Relaxed point defects in PmBO3 (Pnma)

Each is one defect in a periodic cell, named by the atoms that it adds and removes. Nearby atoms may have rearranged, and its site needn't be the most stable one. Unless it was free, the lattice is the bulk crystal's, which may come from another functional.

One interstitial H atom (B4HO12Pm4, net moment 1 μB), relaxed in r2SCAN with the lattice free:
21
Lattice="5.6865 0.0025 0.0335 0.0501 -0.0004 8.155 -0.0494 -5.0235 -8.1525" pbc="T T T"
Pm 4.312 -3.842 -4.718
O 2.306 -3.806 -3.433
O 5.166 -2.686 -2.685
B 2.444 -3.853 -2.077
B 5.259 -3.837 -1.946
O 2.465 -2.695 -1.336
H 0.922 -1.602 -1.164
Pm 4.318 -1.33 -0.666
O 5.27 -3.793 -0.58
Pm 1.544 -3.86 0.735
O 0.608 -1.252 0.671
O 3.422 -0.159 1.435
O 3.409 -2.527 1.487
B 0.537 -1.319 2.028
B 3.385 -1.329 2.151
O 0.568 -2.525 2.667
O 0.583 -0.154 2.747
O 3.459 -1.295 3.514
Pm 1.445 -1.329 4.775
O 5.244 -0.009 5.542
O 2.49 -0.021 6.743
